Relaxed point defects in Ba3Sc2O5Cu2Te2 (I4/mmm)

Each is one defect in a periodic cell, named by the atoms that it adds and removes. Nearby atoms may have rearranged, and its site needn't be the most stable one. Unless it was free, the lattice is the bulk crystal's, which may come from another functional.

Sc in place of one O atom (Ba15Cu10O24Sc11Te10, charge +2, atomic moments summing to 0.7 μB), loosely relaxed in r2SCAN:
70
Lattice="8.4724 4.2362 0 4.2362 -8.4724 0 2.1181 2.1181 -14.5458" pbc="T T T"
Sc 10.508 -2.222 -12.699
Sc 2.173 2.007 -12.665
Sc 10.532 2.184 -12.689
Sc 6.385 -2.007 -12.634
O 10.62 -0.018 -12.6
Sc 6.351 2.126 -12.623
O 12.691 -2.044 -12.368
O 8.488 2.114 -12.368
O 4.208 2.156 -12.354
O 10.609 -4.246 -12.343
O 4.223 -2.232 -12.295
O 8.445 -2.164 -12.34
O 6.343 0.009 -12.314
O 10.595 4.225 -12.321
Sc 12.57 -0.031 -12.08
Ba 8.575 0.018 -10.662
Ba 8.444 -4.245 -10.582
Ba 4.271 -0.051 -10.62
Ba 8.477 4.299 -10.637
Ba 4.444 -4.228 -9.286
Te 6.418 2.15 -8.922
Te 10.574 -2.206 -8.75
Te 10.522 2.187 -8.752
Te 6.575 -6.478 -8.642
Te 6.54 -1.91 -8.645
Cu 12.798 -2.442 -7.252
Cu 4.241 -1.773 -7.256
Cu 10.35 -0.034 -7.267
Cu 10.652 -4.313 -7.195
Cu 6.728 -4.168 -7.203
Cu 6.307 0.241 -7.168
Cu 8.394 2.061 -7.222
Cu 4.503 2.211 -7.17
Cu 8.598 -2.151 -7.079
Cu 2.127 -0.068 -7.082
Te 4.286 -4.226 -5.93
Te 8.433 0.013 -5.606
Te 4.253 0.085 -5.573
Te 8.482 4.134 -5.592
Te 8.59 -4.252 -5.541
Ba 10.659 -2.073 -4.092
Ba 6.33 -6.348 -3.998
Ba 2.184 -2.154 -4.002
Ba 6.356 -2.138 -3.996
Ba 6.377 2.105 -3.92
O 4.255 -6.357 -2.293
O 6.357 -4.242 -2.303
O 10.605 -4.238 -2.272
O 4.258 -2.13 -2.268
O 8.483 -2.12 -2.283
O 2.138 -0.022 -2.266
O 10.627 -0.011 -2.299
O 4.23 2.098 -2.278
O 8.515 2.114 -2.298
O 6.368 -0.008 -2.234
Sc 8.457 -4.27 -2.088
Sc 8.47 0.022 -2.077
Sc 8.516 4.193 -2.072
Sc 4.285 -4.214 -2.021
Sc 4.246 -0.007 -2.039
Ba 10.612 -2.134 -0.574
Ba 6.364 -6.4 -0.151
Ba 2.142 -2.12 -0.165
O 8.427 -4.343 -0.103
Ba 6.403 -2.089 -0.141
O 8.491 0.094 -0.093
Ba 6.326 2.115 -0.14
O 8.504 4.203 -0.076
O 4.253 -4.223 -0.044
O 4.233 -0.009 -0.046

Sc in place of one O atom (Ba15Cu10O24Sc11Te10, charge +4, atomic moments summing to 0.4 μB), loosely relaxed in r2SCAN:
70
Lattice="8.4724 4.2362 0 4.2362 -8.4724 0 2.1181 2.1181 -14.5458" pbc="T T T"
Sc 10.497 -2.23 -12.676
Sc 2.254 1.899 -12.684
Sc 10.536 2.143 -12.674
Sc 6.444 -1.91 -12.64
Sc 6.37 2.139 -12.647
O 10.655 -4.222 -12.356
O 12.814 -2.016 -12.433
O 8.525 2.082 -12.378
O 10.673 4.163 -12.369
O 4.355 -2.351 -12.302
O 8.464 -2.16 -12.318
O 6.342 0.034 -12.333
O 4.228 2.195 -12.327
O 10.75 -0.046 -12.226
Sc 12.67 -0.081 -12.092
Ba 4.267 -0.061 -10.574
Ba 8.548 0.028 -10.566
Ba 8.483 4.272 -10.619
Ba 8.492 -4.242 -10.544
Ba 4.2 -4.154 -9.242
Te 6.366 2.109 -8.925
Te 6.477 -6.408 -8.808
Te 10.54 -2.249 -8.698
Te 6.488 -1.976 -8.732
Te 10.447 2.249 -8.668
Cu 6.672 -4.195 -7.277
Cu 12.813 -2.429 -7.271
Cu 4.244 -1.766 -7.252
Cu 4.36 2.164 -7.254
Cu 10.657 -4.418 -7.182
Cu 10.301 -0.033 -7.215
Cu 6.297 0.152 -7.179
Cu 8.277 2.037 -7.183
Cu 8.492 -2.087 -7.088
Cu 2.17 0.096 -7.113
Te 4.272 -4.221 -5.968
Te 8.555 -4.253 -5.621
Te 8.394 0.015 -5.578
Te 4.259 0.111 -5.593
Te 8.505 4.145 -5.614
Ba 10.644 -2.083 -4.119
Ba 6.332 -6.331 -4.005
Ba 2.187 -2.153 -4.015
Ba 6.343 -2.14 -4.011
Ba 6.367 2.14 -3.928
O 4.249 -6.348 -2.287
O 6.361 -4.229 -2.288
O 10.609 -4.225 -2.252
O 8.501 -2.117 -2.311
O 2.144 -0.01 -2.282
O 10.633 -0.013 -2.287
O 4.261 -2.128 -2.244
O 6.373 0 -2.224
O 4.235 2.124 -2.231
O 8.513 2.111 -2.239
Sc 8.46 -4.242 -2.076
Sc 4.248 0.007 -2.057
Sc 8.476 0.011 -2.079
Sc 8.525 4.208 -2.075
Sc 4.286 -4.225 -2.019
Ba 10.598 -2.13 -0.585
Ba 6.395 -6.397 -0.211
Ba 2.162 -2.129 -0.238
Ba 6.376 -2.061 -0.216
Ba 6.329 2.12 -0.177
O 8.445 -4.212 -0.067
O 8.528 -0.067 -0.067
O 0.082 0.02 -0.067
O 4.236 0.003 -0.059
O 4.267 -4.261 -0.029

Sc in place of one Te atom (Ba15Cu10O25Sc11Te9, charge +1), relaxed in r2SCAN:
70
Lattice="8.4724 4.2362 0 4.2362 -8.4724 0 2.1181 2.1181 -14.5458" pbc="T T T"
Ba 8.481 -4.35 -14.536
O 6.333 -2.253 -14.539
O 10.567 -2.23 -14.544
Ba 4.247 -0.107 -14.527
Ba 8.475 -0.112 -14.496
Ba 12.697 -0.122 -14.529
O 6.356 1.994 -14.533
O 10.632 2.008 -14.528
Ba 8.476 4.112 -14.498
Sc 6.365 -6.464 -12.613
Sc 10.573 -2.255 -12.585
Sc 6.343 -2.25 -12.566
Sc 6.387 1.999 -12.562
Sc 10.605 2.011 -12.552
O 12.712 -2.234 -12.355
O 6.342 -4.376 -12.287
O 10.607 -4.353 -12.349
O 8.469 -2.257 -12.334
O 4.243 -2.247 -12.295
O 6.375 -0.129 -12.317
O 10.587 -0.126 -12.341
O 4.238 1.995 -12.347
O 8.493 2.012 -12.343
O 10.602 4.142 -12.315
Ba 8.486 -4.418 -10.671
Ba 12.646 -0.192 -10.64
Ba 4.244 -0.086 -10.643
Ba 8.53 -0.139 -10.639
Ba 8.511 4.208 -10.618
Te 6.492 2.029 -9.13
Te 6.328 -2.396 -8.994
Te 10.621 2.153 -8.883
Te 10.497 -2.276 -8.806
Cu 2.137 1.489 -8.519
Cu 4.253 2.14 -7.709
Cu 12.744 -2.326 -7.523
Sc 6.313 -4.76 -7.432
Cu 10.575 -0.024 -7.393
Cu 10.709 -4.589 -7.265
Cu 4.181 -2.311 -7.313
Cu 8.425 -2.308 -7.279
Cu 8.611 2.102 -7.299
Cu 6.306 -1.103 -6.879
Cu 6.361 1.262 -6.769
Te 4.193 -0.023 -5.917
Te 8.463 -0.093 -5.79
Te 4.164 -4.359 -5.71
Te 8.515 -4.395 -5.746
Te 8.528 4.167 -5.73
Ba 6.356 -6.487 -3.872
Ba 2.123 -2.199 -3.916
Ba 10.581 -2.249 -3.915
Ba 6.343 -2.223 -3.839
Ba 6.369 2.022 -3.79
O 4.233 -6.463 -2.252
O 10.591 -0.112 -2.259
O 6.347 -4.353 -2.231
O 10.583 -4.335 -2.194
O 4.229 -2.228 -2.228
O 8.471 -2.231 -2.229
O 2.127 -0.109 -2.234
O 6.363 -0.114 -2.184
O 4.228 2.007 -2.206
O 8.495 2.006 -2.208
Sc 4.224 -4.356 -1.956
Sc 8.473 4.133 -1.974
Sc 8.464 -4.345 -1.948
Sc 4.242 -0.115 -1.941
Sc 8.494 -0.113 -1.941
O 8.491 4.143 -0.016

Sc in place of one Te atom (Ba15Cu10O25Sc11Te9, charge +3), loosely relaxed in r2SCAN:
70
Lattice="8.4724 4.2362 0 4.2362 -8.4724 0 2.1181 2.1181 -14.5458" pbc="T T T"
Sc 6.361 -6.359 -12.599
Sc 6.394 -2.141 -12.603
Sc 10.619 -2.092 -12.601
Sc 6.341 2.085 -12.599
Sc 10.567 2.128 -12.608
O 10.596 -4.24 -12.356
O 4.244 -2.124 -12.369
O 8.508 -2.11 -12.305
O 6.373 -0.031 -12.305
O 10.587 0.022 -12.304
O 8.453 2.097 -12.307
O 6.379 -4.251 -12.242
O 12.73 -2.104 -12.236
O 4.228 2.096 -12.233
O 10.58 4.239 -12.248
Ba 8.554 -4.187 -10.708
Ba 4.293 -0.092 -10.714
Ba 12.668 0.077 -10.709
Ba 8.406 4.178 -10.714
Ba 8.477 -0.007 -10.626
Sc 6.388 -6.36 -8.843
Te 6.419 -2.294 -8.758
Te 10.795 -2.08 -8.769
Te 6.163 2.054 -8.771
Te 10.528 2.277 -8.747
Cu 10.577 -4.234 -7.276
Cu 4.237 -2.101 -7.275
Cu 8.598 -2.029 -7.278
Cu 6.419 -0.107 -7.272
Cu 10.508 0.053 -7.28
Cu 8.333 2.057 -7.274
Cu 6.322 -4.435 -7.222
Cu 12.936 -2.136 -7.207
Cu 2.141 0.185 -7.216
Cu 4.059 2.131 -7.202
Te 4.22 -4.234 -5.758
Te 8.466 -4.206 -5.764
Te 8.476 4.213 -5.758
Te 4.25 -0.003 -5.743
Te 8.467 0.008 -5.686
Ba 6.363 -6.355 -3.893
Ba 2.12 -2.125 -3.897
Ba 6.357 -2.122 -3.897
Ba 10.595 -2.115 -3.902
Ba 6.35 2.119 -3.899
O 4.245 -6.358 -2.254
O 10.598 -4.235 -2.259
O 4.239 -2.129 -2.253
O 2.121 -0.004 -2.252
O 8.477 2.118 -2.252
O 6.369 -4.241 -2.244
O 8.476 -2.117 -2.248
O 6.348 0.001 -2.246
O 10.599 -0.008 -2.222
O 4.242 2.115 -2.221
Sc 4.254 -4.245 -1.976
Sc 8.483 -4.228 -1.975
Sc 4.235 -0.012 -1.975
Sc 8.466 0 -1.987
Sc 8.479 4.235 -1.977
Ba 6.384 -6.354 -0.063
Ba 2.124 -2.148 -0.058
Ba 10.594 -2.095 -0.054
Ba 6.339 2.111 -0.055
O 4.279 -4.27 -0.01
O 8.513 -4.207 -0.008
Ba 6.362 -2.121 -0.015
O 0.007 -0.004 -0.008
O 4.207 -0.037 -0.007
O 8.444 0.023 -0.016

Sc in place of one Te atom (Ba15Cu10O25Sc11Te9, charge -1), relaxed in r2SCAN:
70
Lattice="8.4724 4.2362 0 4.2362 -8.4724 0 2.1181 2.1181 -14.5458" pbc="T T T"
Ba 8.449 -4.267 -14.525
Ba 4.204 0.013 -14.531
Ba 12.74 -0.048 -14.537
Ba 8.496 4.269 -14.515
Sc 6.366 -2.1 -12.575
Sc 10.568 -2.14 -12.6
Sc 6.372 2.12 -12.577
Sc 10.592 2.108 -12.585
Sc 6.362 -6.358 -12.505
O 6.347 -4.205 -12.432
O 12.678 -2.119 -12.444
O 4.27 2.113 -12.391
O 10.603 4.203 -12.404
O 10.595 -4.243 -12.345
O 4.243 -2.111 -12.319
O 8.467 -2.119 -12.3
O 6.362 0.012 -12.272
O 10.591 -0.017 -12.316
O 8.488 2.109 -12.325
Ba 12.708 -0.013 -10.696
Ba 8.442 -4.291 -10.624
Ba 4.224 0.025 -10.646
Ba 8.487 -0.001 -10.619
Ba 8.521 4.275 -10.627
Te 6.375 -2.124 -8.879
Te 10.599 2.092 -8.857
Te 10.579 -2.159 -8.828
Te 6.403 2.131 -8.81
Sc 6.301 -6.301 -8.592
Cu 1.654 -0.062 -7.383
Cu 4.297 2.592 -7.375
Cu 6.852 -4.13 -7.328
Cu 12.615 -2.623 -7.311
Cu 4.267 -2.09 -7.282
Cu 6.375 -0.039 -7.28
Cu 10.565 -0.034 -7.28
Cu 10.574 -4.239 -7.171
Cu 8.478 -2.102 -7.235
Cu 8.494 2.118 -7.228
Te 4.403 -4.382 -6.011
Te 4.087 0.139 -5.986
Te 8.479 -0.009 -5.688
Te 8.601 -4.103 -5.418
Te 8.363 4.088 -5.417
Ba 2.183 -2.154 -3.953
Ba 6.302 -2.097 -3.971
Ba 6.347 -6.359 -3.926
Ba 10.668 -2.053 -3.885
Ba 6.305 2.034 -3.875
O 6.345 -4.208 -2.28
O 4.245 -2.116 -2.284
O 4.266 -6.344 -2.181
O 8.477 -2.109 -2.234
O 2.134 -0.032 -2.245
O 6.351 -0.032 -2.216
O 10.617 0.011 -2.22
O 4.211 2.103 -2.215
O 8.482 2.086 -2.206
O 10.589 -4.242 -2.132
Sc 8.47 -4.218 -1.999
Sc 4.224 -0.007 -1.952
Sc 8.485 -0.014 -1.97
Sc 8.474 4.2 -1.975
Sc 4.266 -4.22 -1.95
O 4.276 -4.156 0.001
O 8.393 -4.219 -0.021
Ba 6.379 -2.107 -0.019
O 0.039 -0.027 -0.01
O 4.252 -0.042 0
O 8.484 -0.044 -0.006

Sc in place of one Te atom (Ba15Cu10O25Sc11Te9, charge -3), loosely relaxed in r2SCAN:
70
Lattice="8.4724 4.2362 0 4.2362 -8.4724 0 2.1181 2.1181 -14.5458" pbc="T T T"
Ba 8.443 -4.304 -14.543
Ba 4.202 0.004 -14.524
O 6.411 2.054 -14.544
O 6.368 -4.18 -12.56
Sc 6.401 -2.083 -12.612
Sc 10.533 -2.14 -12.614
O 12.639 -2.104 -12.575
Sc 6.382 2.113 -12.584
Sc 10.569 2.138 -12.599
Sc 6.341 -6.33 -12.516
O 4.247 -2.086 -12.462
O 10.573 -4.248 -12.372
O 10.539 0.004 -12.413
O 4.267 2.115 -12.388
O 10.604 4.225 -12.393
O 6.394 0.023 -12.277
O 8.483 2.122 -12.311
O 8.458 -2.116 -12.237
Ba 12.668 0.084 -10.909
Ba 8.536 4.294 -10.692
Ba 8.483 -4.336 -10.608
Ba 4.237 0.029 -10.622
Ba 8.456 0.01 -10.558
Sc 5.608 -5.643 -8.853
Te 10.768 -2.011 -8.949
Te 6.399 -2.38 -8.804
Te 10.616 2.117 -8.837
Te 6.418 2.141 -8.651
Cu 2.084 0.496 -8.168
Cu 3.87 1.962 -7.888
Cu 8.584 3.421 -7.669
Cu 10.613 -3.988 -7.261
Cu 4.26 -2.287 -7.271
Cu 8.632 -2.12 -7.271
Cu 6.337 -0.162 -7.267
Cu 10.659 0.012 -7.278
Cu 13.092 -2.657 -6.872
Cu 6.591 -5.152 -6.618
Te 4.174 -0.071 -5.813
Te 8.512 -0.001 -5.755
Te 4.266 -4.352 -5.656
Te 8.62 -4.166 -5.52
Te 8.372 4.088 -5.134
Ba 6.364 -2.144 -4.01
Ba 6.388 -6.456 -3.868
Ba 2.172 -2.184 -3.931
Ba 6.296 1.978 -3.92
Ba 10.592 -2.095 -3.846
O 6.359 -4.258 -2.316
O 4.272 -2.143 -2.257
O 8.471 -2.135 -2.155
O 6.366 -0.068 -2.219
O 4.245 2.066 -2.196
O 8.465 2.058 -2.191
O 4.255 -6.366 -2.119
O 10.561 -4.267 -2.051
O 2.151 -0.072 -2.141
O 10.61 -0.012 -2.141
Sc 8.456 -4.257 -1.99
Sc 4.283 -4.235 -1.976
Sc 4.249 -0.061 -1.961
Sc 8.472 -0.019 -1.961
Sc 8.461 4.173 -1.984
Ba 10.627 -2.16 -0.051
O 8.281 -4.28 -0.026
O 4.37 -4.113 -0.023
Ba 6.392 -2.109 -0.029
O 0.043 -0.066 -0.011
O 8.415 0.016 -0.008
Ba 6.362 2.162 -0.011

Sc in place of one Te atom (Ba15Cu10O25Sc11Te9, charge +2, atomic moments summing to 0.6 μB), relaxed in r2SCAN:
70
Lattice="8.4724 4.2362 0 4.2362 -8.4724 0 2.1181 2.1181 -14.5458" pbc="T T T"
Ba 8.477 -0.105 -14.509
O 6.36 2.002 -14.537
O 10.611 2.034 -14.541
Ba 8.469 4.125 -14.513
Sc 6.362 -6.439 -12.64
Sc 6.34 -2.224 -12.577
Sc 10.579 -2.228 -12.596
Sc 6.383 2.014 -12.57
Sc 10.59 2.037 -12.57
O 10.572 -0.097 -12.351
O 6.342 -4.353 -12.288
O 10.613 -4.33 -12.35
O 4.232 -2.216 -12.299
O 8.472 -2.227 -12.336
O 12.716 -2.21 -12.344
O 6.367 -0.109 -12.311
O 4.232 2.017 -12.339
O 8.484 2.037 -12.315
O 10.596 4.17 -12.312
Ba 8.508 -4.367 -10.73
Ba 4.224 -0.064 -10.655
Ba 12.623 -0.144 -10.711
Ba 8.509 -0.105 -10.64
Ba 8.52 4.231 -10.631
Te 6.41 2.075 -9.104
Te 6.332 -2.428 -9.019
Te 10.614 2.192 -8.875
Te 10.554 -2.218 -8.823
Cu 2.143 0.874 -7.691
Cu 4.226 2.096 -7.649
Sc 6.32 -4.837 -7.484
Cu 4.191 -2.349 -7.351
Cu 12.708 -2.284 -7.444
Cu 10.64 0.022 -7.387
Cu 8.57 2.081 -7.357
Cu 10.671 -4.506 -7.27
Cu 8.437 -2.328 -7.344
Cu 6.324 -1.179 -6.884
Cu 6.382 1.187 -6.782
Te 4.2 -0.06 -5.943
Te 8.494 -4.384 -5.764
Te 8.477 -0.11 -5.828
Te 8.552 4.153 -5.783
Te 4.204 -4.355 -5.705
Ba 6.366 -6.484 -3.873
Ba 2.128 -2.216 -3.908
Ba 10.586 -2.244 -3.922
Ba 6.353 -2.225 -3.828
Ba 6.369 2.022 -3.804
O 4.236 -6.459 -2.27
O 2.131 -0.108 -2.252
O 10.591 -0.114 -2.264
O 6.353 -4.353 -2.235
O 10.59 -4.332 -2.228
O 4.233 -2.226 -2.243
O 8.476 -2.225 -2.237
O 6.36 -0.108 -2.214
O 4.235 2.009 -2.22
O 8.494 2.014 -2.242
Sc 4.227 -4.351 -1.966
Sc 8.471 -4.339 -1.958
Sc 8.488 -0.102 -1.954
Sc 8.478 4.138 -1.989
Sc 4.243 -0.112 -1.946
Ba 6.366 -6.451 -0.02
O 4.215 -4.358 -0.001
O 8.465 -4.338 -0.006
Ba 2.128 -2.218 -0.001
Ba 10.576 -2.218 -0.019
O 8.487 4.155 -0.036

Sc in place of one Te atom (Ba15Cu10O25Sc11Te9, charge -2, atomic moments summing to 0.7 μB), relaxed in r2SCAN:
70
Lattice="8.4724 4.2362 0 4.2362 -8.4724 0 2.1181 2.1181 -14.5458" pbc="T T T"
Ba 8.442 -4.261 -14.501
O 6.372 -2.035 -14.541
Ba 12.735 -0.054 -14.512
Ba 4.201 0.017 -14.511
Ba 8.499 4.263 -14.499
Sc 6.352 -2.097 -12.563
Sc 10.566 -2.141 -12.59
Sc 6.372 2.127 -12.571
Sc 10.607 2.098 -12.569
Sc 6.362 -6.359 -12.498
O 12.679 -2.127 -12.455
O 6.342 -4.205 -12.438
O 10.595 -4.242 -12.353
O 4.27 2.119 -12.401
O 10.609 4.199 -12.415
O 4.244 -2.115 -12.297
O 8.459 -2.116 -12.315
O 6.35 0.018 -12.283
O 10.603 -0.024 -12.31
O 8.492 2.107 -12.344
Ba 8.414 -4.299 -10.585
Ba 12.742 -0.054 -10.629
Ba 8.482 -0.001 -10.627
Ba 4.216 0.055 -10.603
Ba 8.538 4.293 -10.591
Te 6.352 -2.051 -8.87
Te 10.625 2.049 -8.881
Te 10.521 -2.163 -8.831
Te 6.465 2.159 -8.815
Sc 6.339 -6.341 -8.614
Cu 6.828 -4.113 -7.384
Cu 12.602 -2.656 -7.383
Cu 4.352 2.641 -7.434
Cu 10.145 4.119 -7.401
Cu 4.255 -2.091 -7.268
Cu 6.403 0.031 -7.265
Cu 10.552 -0.04 -7.282
Cu 10.585 -4.231 -7.167
Cu 8.443 -2.09 -7.248
Cu 8.574 2.058 -7.245
Te 4.383 -4.383 -6.017
Te 4.093 0.152 -6
Te 8.48 -0.012 -5.662
Te 8.577 -4.111 -5.426
Te 8.379 4.079 -5.432
Ba 2.188 -2.141 -3.962
Ba 6.29 -2.096 -3.978
Ba 6.343 -6.36 -3.944
Ba 10.666 -2.066 -3.888
Ba 6.29 2.04 -3.875
O 6.336 -4.208 -2.274
O 4.24 -2.114 -2.275
O 4.264 -6.344 -2.181
O 8.47 -2.11 -2.229
O 2.132 -0.028 -2.247
O 6.348 -0.032 -2.209
O 10.612 0.012 -2.23
O 4.201 2.105 -2.214
O 8.479 2.084 -2.199
O 10.586 -4.244 -2.123
Sc 8.465 -4.218 -1.998
Sc 4.22 -0.002 -1.954
Sc 8.485 -0.017 -1.966
Sc 8.474 4.198 -1.975
Sc 4.254 -4.223 -1.948
O 8.388 -4.217 -0.017
Ba 6.374 -2.107 -0.008
O 8.499 -0.056 0
O 0.043 -0.027 -0.012
O 4.247 -0.037 -0.001

Sc in place of one Te atom (Ba15Cu10O25Sc11Te9, charge +4, atomic moments summing to 0.6 μB), relaxed in r2SCAN:
70
Lattice="8.4724 4.2362 0 4.2362 -8.4724 0 2.1181 2.1181 -14.5458" pbc="T T T"
Ba 8.484 -4.226 -14.488
Ba 4.247 -0.001 -14.541
Ba 12.707 0.007 -14.537
Ba 8.47 4.202 -14.539
Sc 6.351 -6.365 -12.653
Sc 6.344 -2.114 -12.584
Sc 10.607 -2.132 -12.585
Sc 6.365 2.114 -12.586
Sc 10.606 2.115 -12.6
O 8.48 -2.152 -12.363
O 10.623 -0.005 -12.353
O 8.482 2.135 -12.352
O 6.356 -4.259 -12.321
O 10.591 -4.246 -12.306
O 4.239 -2.12 -12.295
O 12.734 -2.131 -12.292
O 6.336 -0.004 -12.333
O 4.22 2.124 -12.325
O 10.6 4.248 -12.311
Ba 8.487 -0.007 -10.779
Ba 8.447 -4.275 -10.691
Ba 4.208 0.029 -10.705
Ba 12.741 -0.029 -10.703
Ba 8.505 4.258 -10.698
Te 6.358 -2.04 -9.058
Te 10.499 -2.116 -9.031
Te 10.591 2.032 -9.037
Te 6.452 2.11 -9.035
Cu 10.59 -4.231 -7.46
Cu 4.238 -2.099 -7.473
Cu 8.459 -1.971 -7.384
Cu 6.492 -0.029 -7.39
Cu 10.448 0.012 -7.378
Cu 8.466 2.001 -7.37
Cu 6.379 -3.477 -7.086
Cu 11.974 -2.109 -7.086
Cu 2.096 -0.735 -7.084
Cu 4.985 2.11 -7.085
Sc 6.364 -6.349 -6.981
Te 4.289 -4.275 -5.917
Te 8.431 -4.287 -5.882
Te 4.192 0.041 -5.907
Te 8.518 4.293 -5.874
Te 8.468 0.002 -5.705
Ba 2.132 -2.133 -3.873
Ba 6.36 -2.121 -3.853
Ba 10.587 -2.12 -3.874
Ba 6.362 2.109 -3.871
Ba 6.364 -6.353 -3.676
O 10.595 -4.242 -2.313
O 4.243 -2.128 -2.28
O 8.483 -2.127 -2.265
O 6.357 -0.01 -2.264
O 10.601 -0.006 -2.283
O 8.476 2.112 -2.301
O 4.225 -6.356 -2.246
O 6.367 -4.225 -2.208
O 2.123 -0.027 -2.244
O 4.263 2.107 -2.231
Sc 8.483 -0.002 -1.974
Sc 8.465 4.22 -1.979
Sc 4.229 -4.237 -1.942
Sc 8.499 -4.235 -1.943
Sc 4.248 -0.018 -1.943
O 4.206 -4.235 0.001
O 8.526 -4.25 0
Ba 6.373 -2.133 -0.001
O 4.24 -0.015 0
O 8.5 0.013 -0.02
O 8.448 4.211 -0.041

Sc in place of one Cu atom (Ba15Cu9O25Sc11Te10, charge +2), loosely relaxed in r2SCAN:
70
Lattice="8.4724 4.2362 0 4.2362 -8.4724 0 2.1181 2.1181 -14.5458" pbc="T T T"
O 6.366 -2.124 -14.543
O 10.584 -2.121 -14.541
Ba 8.482 0.005 -14.532
Ba 8.471 4.227 -14.542
Sc 6.349 -6.358 -12.592
Sc 6.364 -2.117 -12.585
Sc 10.591 -2.122 -12.577
Sc 6.356 2.109 -12.588
Sc 10.595 2.123 -12.588
O 6.354 -4.238 -12.299
O 10.585 -4.244 -12.329
O 4.244 -2.118 -12.314
O 8.474 -2.123 -12.305
O 12.711 -2.119 -12.309
O 6.361 -0.004 -12.317
O 10.602 0.003 -12.329
O 4.233 2.117 -12.322
O 8.476 2.116 -12.341
O 10.588 4.239 -12.321
Ba 8.483 -4.248 -10.687
Ba 4.24 0.001 -10.696
Ba 8.493 0.018 -10.678
Ba 12.703 0.005 -10.682
Ba 8.456 4.212 -10.676
Te 10.586 -2.121 -8.878
Te 6.358 2.11 -8.87
Te 10.589 2.133 -8.859
Te 6.354 -6.449 -8.816
Te 6.369 -2.011 -8.818
Cu 10.761 -4.242 -7.363
Cu 10.381 0.003 -7.36
Sc 6.343 -4.243 -7.276
Cu 12.64 -2.182 -7.277
Cu 8.535 -2.051 -7.258
Cu 4.198 -2.045 -7.283
Cu 4.292 2.063 -7.274
Cu 8.471 2.117 -7.275
Cu 2.092 -0.12 -7.187
Cu 6.346 0.144 -7.172
Te 4.127 -4.224 -5.749
Te 8.575 -4.242 -5.742
Te 4.222 -0.002 -5.666
Te 8.462 0.007 -5.659
Te 8.472 4.234 -5.671
Ba 6.352 -6.358 -3.86
Ba 2.105 -2.111 -3.873
Ba 6.346 -2.124 -3.866
Ba 10.593 -2.113 -3.856
Ba 6.362 2.105 -3.864
O 4.238 -6.35 -2.241
O 6.355 -4.238 -2.243
O 10.584 -4.239 -2.226
O 4.235 -2.124 -2.237
O 8.47 -2.125 -2.235
O 2.113 0.001 -2.219
O 6.357 -0.01 -2.216
O 10.597 0.002 -2.224
O 4.234 2.117 -2.231
O 8.473 2.117 -2.214
Sc 4.239 -4.237 -1.953
Sc 8.473 -4.24 -1.952
Sc 4.235 -0.003 -1.965
Sc 8.479 -0.004 -1.963
Sc 8.463 4.239 -1.965
Ba 6.356 -6.364 -0.003
O 12.7 -4.223 -0.003
Ba 2.113 -2.116 -0.01
Ba 10.589 -2.117 0.001
O 4.23 -0.01 -0.004
O 8.487 -0.002 -0.003

Sc in place of one Cu atom (Ba15Cu9O25Sc11Te10, charge +1, atomic moments summing to 0.6 μB), relaxed in r2SCAN:
70
Lattice="8.4724 4.2362 0 4.2362 -8.4724 0 2.1181 2.1181 -14.5458" pbc="T T T"
O 6.36 -2.126 -14.543
O 10.581 -2.121 -14.542
Ba 12.707 -0.002 -14.536
Ba 8.473 4.23 -14.543
Sc 6.351 -6.361 -12.585
Sc 6.361 -2.115 -12.582
Sc 10.59 -2.122 -12.575
Sc 6.35 2.115 -12.589
Sc 10.596 2.115 -12.586
O 6.355 -4.238 -12.305
O 10.583 -4.242 -12.326
O 4.242 -2.122 -12.322
O 8.473 -2.118 -12.317
O 12.71 -2.123 -12.323
O 6.358 0 -12.33
O 10.602 0 -12.325
O 4.233 2.118 -12.326
O 8.473 2.116 -12.345
O 10.591 4.233 -12.332
Ba 8.464 -4.239 -10.654
Ba 4.24 0 -10.676
Ba 8.49 0.023 -10.661
Ba 12.722 -0.004 -10.652
Ba 8.461 4.213 -10.662
Te 10.595 -2.119 -8.892
Te 6.357 2.138 -8.861
Te 10.603 2.099 -8.862
Te 6.354 -6.502 -8.82
Te 6.372 -1.978 -8.83
Cu 10.375 -0.01 -7.367
Sc 6.347 -4.238 -7.277
Cu 10.781 -4.212 -7.348
Cu 12.656 -2.177 -7.273
Cu 8.535 -2.05 -7.269
Cu 4.24 -2.036 -7.268
Cu 4.276 2.063 -7.266
Cu 8.472 2.117 -7.277
Cu 2.15 -0.152 -7.196
Cu 6.279 0.138 -7.202
Te 4.076 -4.229 -5.749
Te 8.616 -4.233 -5.739
Te 8.422 0.01 -5.674
Te 8.505 4.232 -5.669
Te 4.225 0.006 -5.631
Ba 6.351 -6.333 -3.893
Ba 2.095 -2.113 -3.881
Ba 6.349 -2.138 -3.891
Ba 10.587 -2.117 -3.878
Ba 6.369 2.111 -3.876
O 4.236 -6.352 -2.228
O 6.352 -4.237 -2.232
O 10.589 -4.234 -2.21
O 4.231 -2.123 -2.227
O 8.469 -2.124 -2.224
O 2.114 0.008 -2.221
O 6.353 -0.011 -2.216
O 10.589 -0.004 -2.213
O 4.234 2.12 -2.227
O 8.471 2.116 -2.206
Sc 4.231 -4.237 -1.958
Sc 8.476 -4.238 -1.957
Sc 4.233 0 -1.972
Sc 8.469 -0.009 -1.964
Sc 8.471 4.241 -1.964
O 4.237 -8.464 0
Ba 6.357 -6.359 -0.001
Ba 2.113 -2.12 -0.01
Ba 6.355 -2.116 0
O 4.23 -0.001 -0.006
O 8.478 -0.008 -0.002
